Relaxed structures from a DFT study of SiH3(NiPr2) adsorbed on θ-TaN(0001), with a full layer of NH in the places of the next N

They can include metastable forms and reference structures, such as a clean host or a free molecule. Learned potentials proposed many of the starting structures, and made any amorphous part.

A slab (C6H29N49SiTa48), relaxed in r2SCAN+rVV10 with the first 36 atoms held:
133
Lattice="10.1499 0 0 -5.0749 8.79 0 0 0 32" pbc="T T F"
Ta 0 0 5
Ta 5.075 0 5
Ta 2.537 1.465 5
Ta 7.612 1.465 5
Ta 0 2.93 5
Ta 5.075 2.93 5
Ta -2.537 4.395 5
Ta 2.537 4.395 5
Ta 0 5.86 5
Ta 5.075 5.86 5
Ta -2.537 7.325 5
Ta 2.537 7.325 5
N 3.383 0 6.44
N 8.458 0 6.44
N 0.846 1.465 6.44
N 5.921 1.465 6.44
N -1.692 2.93 6.44
N 3.383 2.93 6.44
N 0.846 4.395 6.44
N 5.921 4.395 6.44
N -1.692 5.86 6.44
N 3.383 5.86 6.44
N -4.229 7.325 6.44
N 0.846 7.325 6.44
Ta 0 0 7.88
Ta 5.075 0 7.88
Ta 2.537 1.465 7.88
Ta 7.612 1.465 7.88
Ta 0 2.93 7.88
Ta 5.075 2.93 7.88
Ta -2.537 4.395 7.88
Ta 2.537 4.395 7.88
Ta 0 5.86 7.88
Ta 5.075 5.86 7.88
Ta -2.537 7.325 7.88
Ta 2.537 7.325 7.88
N 3.383 -0.001 9.313
N 8.458 -0.001 9.313
N 0.845 1.465 9.313
N 5.92 1.464 9.313
N -1.692 2.93 9.313
N 3.383 2.929 9.313
N 0.846 4.395 9.313
N 5.921 4.395 9.313
N -1.692 5.859 9.313
N 3.383 5.86 9.313
N -4.229 7.325 9.313
N 0.845 7.324 9.313
Ta 10.148 -0.001 10.769
Ta 2.536 1.463 10.77
Ta 7.611 1.464 10.77
Ta -0.001 2.929 10.77
Ta 5.074 2.928 10.77
Ta 2.537 4.393 10.769
Ta 7.611 4.394 10.772
Ta -0.001 5.858 10.77
Ta 5.075 5.859 10.77
Ta -2.539 7.323 10.77
Ta 2.537 7.324 10.77
Ta -0.002 8.788 10.77
N 8.456 0 12.174
N 0.845 1.466 12.174
N 5.919 1.462 12.174
N 3.384 2.928 12.175
N 8.457 2.93 12.177
N 0.847 4.394 12.174
N 5.92 4.394 12.178
N -1.693 5.859 12.178
N 3.383 5.859 12.174
N 0.845 7.323 12.175
N 5.919 7.326 12.174
N -1.693 8.789 12.175
Ta 10.146 0.003 13.636
Ta 2.536 1.463 13.638
Ta 7.608 1.464 13.636
Ta -0.001 2.931 13.636
Ta 5.075 2.926 13.638
Ta 2.54 4.392 13.636
Ta 7.61 4.394 13.647
Ta -0.001 5.856 13.638
Ta 5.075 5.86 13.636
Ta -2.541 7.323 13.638
Ta 2.537 7.323 13.638
Ta -0.003 8.783 13.636
N 3.384 0.002 14.872
N 8.458 0.001 14.872
N 0.846 1.467 14.872
N 5.918 1.46 14.87
N -1.688 2.925 14.867
N 3.384 2.931 14.872
N 0.852 4.396 14.87
N 5.913 4.395 14.873
N -1.688 5.867 14.874
N 3.383 5.861 14.871
N -4.232 7.331 14.867
N 0.846 7.325 14.872
H 3.406 0.02 15.884
H 8.459 0.003 15.884
H 5.915 1.447 15.881
H 0.853 1.474 15.884
H -1.661 2.887 15.875
H 3.384 2.937 15.884
H 0.875 4.397 15.881
H 5.854 4.411 15.882
H -1.661 5.925 15.883
H 3.369 5.856 15.883
H 0.852 7.334 15.884
H -4.246 7.357 15.877
H 6.869 2.967 17.287
H -0.925 4.298 17.3
H 7.215 5.072 17.349
H 5.055 6.269 17.445
H -2.862 7.527 17.426
H 7.748 1.603 17.97
H -0.206 2.845 17.987
C 7.214 2.523 18.225
C -0.729 3.772 18.239
H 4.948 4.693 18.25
C 6.932 5.563 18.286
C 5.409 5.682 18.298
H -1.462 6.841 18.266
C -2.55 6.938 18.293
H 6.339 2.264 18.823
H -0.062 4.39 18.844
C 8.123 3.48 18.996
H 5.067 6.17 19.214
H -2.818 7.5 19.192
N 7.411 4.705 19.381
H 8.396 2.981 19.934
Si -2.609 5.264 20.999
H -1.34 5.983 21.326
H 6.43 6.204 21.292
H 7.465 4.084 21.896

A slab (C6H29N49SiTa48), relaxed in r2SCAN+rVV10 with the first 36 atoms held:
133
Lattice="10.1499 0 0 -5.0749 8.79 0 0 0 32" pbc="T T F"
Ta 0 0 5
Ta 5.075 0 5
Ta 2.537 1.465 5
Ta 7.612 1.465 5
Ta 0 2.93 5
Ta 5.075 2.93 5
Ta -2.537 4.395 5
Ta 2.537 4.395 5
Ta 0 5.86 5
Ta 5.075 5.86 5
Ta -2.537 7.325 5
Ta 2.537 7.325 5
N 3.383 0 6.44
N 8.458 0 6.44
N 0.846 1.465 6.44
N 5.921 1.465 6.44
N -1.692 2.93 6.44
N 3.383 2.93 6.44
N 0.846 4.395 6.44
N 5.921 4.395 6.44
N -1.692 5.86 6.44
N 3.383 5.86 6.44
N -4.229 7.325 6.44
N 0.846 7.325 6.44
Ta 0 0 7.88
Ta 5.075 0 7.88
Ta 2.537 1.465 7.88
Ta 7.612 1.465 7.88
Ta 0 2.93 7.88
Ta 5.075 2.93 7.88
Ta -2.537 4.395 7.88
Ta 2.537 4.395 7.88
Ta 0 5.86 7.88
Ta 5.075 5.86 7.88
Ta -2.537 7.325 7.88
Ta 2.537 7.325 7.88
N 3.383 -0.001 9.313
N 8.458 0 9.313
N 0.845 1.464 9.313
N 5.92 1.464 9.313
N -1.692 2.929 9.313
N 3.383 2.929 9.312
N 0.845 4.394 9.313
N 5.92 4.395 9.313
N -1.692 5.859 9.313
N 3.383 5.86 9.313
N -4.229 7.325 9.313
N 0.846 7.324 9.313
Ta 2.536 1.463 10.77
Ta 7.611 1.464 10.771
Ta -0.001 2.929 10.77
Ta 5.074 2.928 10.769
Ta 2.537 4.394 10.77
Ta 7.611 4.394 10.77
Ta -0.001 5.858 10.77
Ta 5.074 5.859 10.77
Ta -2.539 7.323 10.77
Ta 2.537 7.324 10.77
Ta -0.001 8.788 10.77
Ta 5.074 8.789 10.771
N 8.457 0 12.176
N 0.845 1.464 12.175
N 5.92 1.463 12.175
N 3.383 2.929 12.174
N 8.457 2.929 12.176
N 0.846 4.394 12.175
N 5.919 4.394 12.175
N -1.692 5.859 12.176
N 3.383 5.86 12.175
N -4.23 7.325 12.176
N 0.845 7.323 12.175
N -1.693 8.789 12.175
Ta 10.148 0 13.639
Ta 2.535 1.463 13.637
Ta 7.609 1.464 13.64
Ta -0.002 2.929 13.638
Ta 5.073 2.925 13.635
Ta 2.539 4.393 13.636
Ta 7.611 4.393 13.637
Ta 0.001 5.857 13.638
Ta 5.074 5.861 13.638
Ta -2.539 7.323 13.638
Ta 2.537 7.324 13.637
Ta -0.002 8.785 13.637
N 3.384 0.003 14.872
N 8.458 0.001 14.873
N 0.847 1.467 14.873
N 5.919 1.463 14.87
N -1.691 2.931 14.874
N 3.384 2.931 14.871
N 0.849 4.394 14.871
N 5.918 4.394 14.864
N -1.69 5.861 14.866
N 3.381 5.861 14.87
N -4.228 7.328 14.875
N 0.847 7.325 14.873
H 3.381 0.034 15.883
H 8.46 0.005 15.885
H 0.851 1.475 15.885
H 5.915 1.457 15.882
H -1.668 2.933 15.886
H 3.389 2.937 15.883
H 0.869 4.385 15.883
H 5.886 4.378 15.872
H -1.677 5.867 15.874
H 3.369 5.871 15.881
H 0.858 7.334 15.885
H -4.22 7.351 15.887
H 6.42 3.123 17.376
H -2.95 5.131 17.408
H 5.069 5.527 17.35
H -0.479 5.079 17.534
H -1.737 7.276 17.501
H 4.922 2.454 18.018
H 3.702 4.646 18.029
C 5.857 2.947 18.297
H -1.195 3.655 18.314
C 4.626 5.171 18.285
C -2.465 5.412 18.349
H -3.314 7.412 18.301
C -1.092 4.74 18.374
C -2.333 6.935 18.353
H 6.438 2.266 18.921
H 4.372 6.044 18.89
C 5.58 4.249 19.05
H -0.562 4.98 19.299
H -1.834 7.28 19.263
N 6.826 4.922 19.438
H 5.08 3.974 19.986
Si 6.995 5.461 21.059
H -1.721 5.707 21.357
H 6.262 6.72 21.392
H 6.462 4.4 21.95

A slab (C6H29N49SiTa48), relaxed in rev-vdW-DF2 with the first 36 atoms held:
133
Lattice="10.1844 0 0 -5.0922 8.8199 0 0 0 32.1088" pbc="T T F"
Ta 0 0 5.017
Ta 5.092 0 5.017
Ta 2.546 1.47 5.017
Ta 7.638 1.47 5.017
Ta 0 2.94 5.017
Ta 5.092 2.94 5.017
Ta -2.546 4.41 5.017
Ta 2.546 4.41 5.017
Ta 0 5.88 5.017
Ta 5.092 5.88 5.017
Ta -2.546 7.35 5.017
Ta 2.546 7.35 5.017
N 3.394 0 6.462
N 8.487 0 6.462
N 0.849 1.47 6.462
N 5.941 1.47 6.462
N -1.698 2.94 6.462
N 3.395 2.94 6.462
N 0.849 4.41 6.462
N 5.941 4.41 6.462
N -1.698 5.88 6.462
N 3.394 5.88 6.462
N -4.243 7.35 6.462
N 0.849 7.35 6.462
Ta 0 0 7.907
Ta 5.092 0 7.907
Ta 2.546 1.47 7.907
Ta 7.638 1.47 7.907
Ta 0 2.94 7.907
Ta 5.092 2.94 7.907
Ta -2.546 4.41 7.907
Ta 2.546 4.41 7.907
Ta 0 5.88 7.907
Ta 5.092 5.88 7.907
Ta -2.546 7.35 7.907
Ta 2.546 7.35 7.907
N 3.394 0 9.345
N 8.487 0 9.345
N 0.848 1.47 9.345
N 5.941 1.47 9.345
N -1.698 2.94 9.345
N 3.395 2.94 9.345
N 0.849 4.41 9.345
N 5.941 4.41 9.345
N -1.698 5.88 9.345
N 3.395 5.88 9.345
N -4.244 7.35 9.345
N 0.849 7.349 9.345
Ta 10.183 0 10.806
Ta 2.545 1.469 10.806
Ta 7.637 1.469 10.806
Ta -0.001 2.94 10.806
Ta 5.092 2.939 10.806
Ta 2.546 4.409 10.806
Ta 7.638 4.409 10.808
Ta -0.001 5.879 10.806
Ta 5.092 5.879 10.806
Ta -2.547 7.349 10.807
Ta 2.546 7.349 10.806
Ta -0.001 8.818 10.806
N 3.394 -0.001 12.215
N 8.486 0 12.215
N 0.849 1.471 12.215
N 5.94 1.469 12.215
N -1.698 2.94 12.217
N 3.395 2.939 12.215
N 0.85 4.41 12.215
N 5.941 4.41 12.218
N -1.698 5.88 12.218
N 3.395 5.88 12.215
N 0.849 7.349 12.215
N -4.244 7.351 12.216
Ta 10.182 0.002 13.681
Ta 2.545 1.469 13.683
Ta 7.635 1.469 13.68
Ta 0 2.941 13.681
Ta 5.092 2.937 13.682
Ta 2.549 4.408 13.681
Ta 7.637 4.41 13.688
Ta 0.001 5.878 13.682
Ta 5.092 5.88 13.682
Ta -2.548 7.349 13.683
Ta 2.546 7.349 13.683
Ta -0.002 8.816 13.681
N 3.396 0.003 14.924
N 8.487 0.002 14.923
N 0.849 1.472 14.923
N 5.939 1.467 14.921
N -1.695 2.937 14.918
N 3.396 2.941 14.923
N 0.854 4.412 14.921
N 5.936 4.41 14.923
N -1.693 5.884 14.924
N 3.394 5.881 14.923
N -4.246 7.355 14.92
N 0.85 7.351 14.924
H 3.413 0.019 15.945
H 8.486 0.005 15.945
H 0.855 1.48 15.945
H 5.935 1.456 15.942
H -1.672 2.907 15.935
H 3.396 2.946 15.945
H 0.876 4.414 15.942
H 5.896 4.416 15.942
H -1.669 5.923 15.943
H 3.384 5.88 15.945
H -4.258 7.381 15.94
H 0.855 7.358 15.946
H 6.961 2.871 17.455
H -0.856 4.209 17.461
H -2.888 5.003 17.498
H -2.82 7.471 17.548
H 5.127 6.206 17.576
H 7.841 1.512 18.182
H -0.138 2.759 18.193
C 7.302 2.445 18.412
C -0.668 3.699 18.419
H 5.015 4.632 18.412
C -3.173 5.507 18.438
C 5.482 5.628 18.445
H -1.407 6.792 18.4
C -2.503 6.887 18.428
H 6.414 2.197 19.013
H -0.001 4.336 19.02
C 8.207 3.422 19.175
H -2.773 7.466 19.326
H 5.134 6.135 19.358
N 7.492 4.655 19.542
H 8.478 2.932 20.127
Si -2.595 5.21 21.176
H 6.481 6.174 21.438
H -1.314 5.907 21.539
H 7.467 4.021 22.069

A slab (C6H29N49SiTa48), relaxed in vdW-DF2 with the first 36 atoms held:
133
Lattice="10.427 0 0 -5.2135 9.03 0 0 0 32.8736" pbc="T T F"
Ta 0 0 5.136
Ta 5.214 0 5.136
Ta 2.606 1.505 5.136
Ta 7.82 1.505 5.136
Ta 0 3.01 5.136
Ta 5.214 3.01 5.136
Ta -2.606 4.515 5.136
Ta 2.606 4.515 5.136
Ta 0 6.02 5.136
Ta 5.213 6.02 5.136
Ta -2.606 7.525 5.136
Ta 2.606 7.525 5.136
N 3.475 0 6.616
N 8.689 0 6.616
N 0.869 1.505 6.616
N 6.083 1.505 6.616
N -1.738 3.01 6.616
N 3.475 3.01 6.616
N 0.869 4.515 6.616
N 6.083 4.515 6.616
N -1.738 6.02 6.616
N 3.475 6.02 6.616
N -4.345 7.525 6.616
N 0.869 7.525 6.616
Ta 0 0 8.095
Ta 5.214 0 8.095
Ta 2.606 1.505 8.095
Ta 7.82 1.505 8.095
Ta 0 3.01 8.095
Ta 5.214 3.01 8.095
Ta -2.606 4.515 8.095
Ta 2.606 4.515 8.095
Ta 0 6.02 8.095
Ta 5.213 6.02 8.095
Ta -2.606 7.525 8.095
Ta 2.606 7.525 8.095
N 3.475 -0.001 9.566
N 8.689 -0.001 9.566
N 0.869 1.504 9.566
N 6.082 1.504 9.566
N -1.738 3.01 9.566
N 3.475 3.009 9.566
N 0.869 4.514 9.566
N 6.082 4.514 9.566
N -1.738 6.019 9.566
N 3.475 6.019 9.566
N -4.345 7.524 9.566
N 0.869 7.524 9.566
Ta 2.606 1.503 11.065
Ta 7.819 1.504 11.064
Ta -0.001 3.009 11.064
Ta 5.213 3.008 11.065
Ta 2.607 4.514 11.065
Ta 7.819 4.514 11.065
Ta -0.001 6.018 11.065
Ta 5.213 6.019 11.065
Ta -2.608 7.523 11.065
Ta 2.606 7.524 11.065
Ta -0.001 9.028 11.065
Ta 5.213 9.029 11.065
N 8.688 -0.001 12.506
N 0.868 1.505 12.506
N 6.081 1.502 12.505
N 3.476 3.008 12.506
N 8.689 3.009 12.507
N 0.87 4.514 12.506
N 6.082 4.514 12.508
N -1.738 6.019 12.508
N 3.476 6.019 12.506
N 0.869 7.523 12.506
N 6.081 7.525 12.507
N -1.739 9.028 12.507
Ta 10.424 0.001 14.01
Ta 2.606 1.502 14.012
Ta 7.817 1.503 14.008
Ta 0 3.01 14.008
Ta 5.213 3.006 14.009
Ta 2.609 4.513 14.009
Ta 7.819 4.513 14.013
Ta 0 6.016 14.009
Ta 5.213 6.019 14.01
Ta -2.609 7.523 14.011
Ta 2.606 7.523 14.012
Ta -0.002 9.025 14.009
N 3.476 0 15.262
N 8.689 0.001 15.262
N 0.868 1.506 15.262
N 6.08 1.501 15.258
N -1.735 3.006 15.253
N 3.476 3.01 15.261
N 0.873 4.515 15.259
N 6.078 4.513 15.26
N -1.734 6.022 15.26
N 3.476 6.02 15.261
N -4.347 7.529 15.259
N 0.869 7.524 15.262
H 3.486 0.01 16.279
H 8.687 0.004 16.279
H 0.871 1.513 16.279
H 6.077 1.493 16.275
H -1.719 2.982 16.266
H 3.477 3.014 16.279
H 0.89 4.517 16.275
H 6.047 4.512 16.275
H -1.713 6.049 16.275
H 3.47 6.019 16.279
H -4.359 7.549 16.274
H 0.872 7.528 16.279
H -0.892 4.328 17.844
H 7.141 2.958 17.851
H -2.975 5.15 17.914
H 5.279 6.339 18.021
H -2.911 7.619 17.985
H 8.043 1.613 18.551
H -0.171 2.885 18.559
C 7.499 2.533 18.791
C -0.7 3.815 18.79
H 5.178 4.762 18.828
H -1.489 6.943 18.8
C -2.577 7.033 18.848
C -3.247 5.637 18.854
C 5.636 5.753 18.875
H 6.631 2.272 19.4
H -0.04 4.446 19.391
C -2.015 3.52 19.558
H -2.833 7.599 19.749
H 5.292 6.242 19.79
N -2.745 4.76 19.955
H -1.733 3.024 20.493
Si -2.656 5.276 21.615
H 6.689 6.251 21.881
H -1.372 5.93 21.996
H 7.617 4.084 22.48
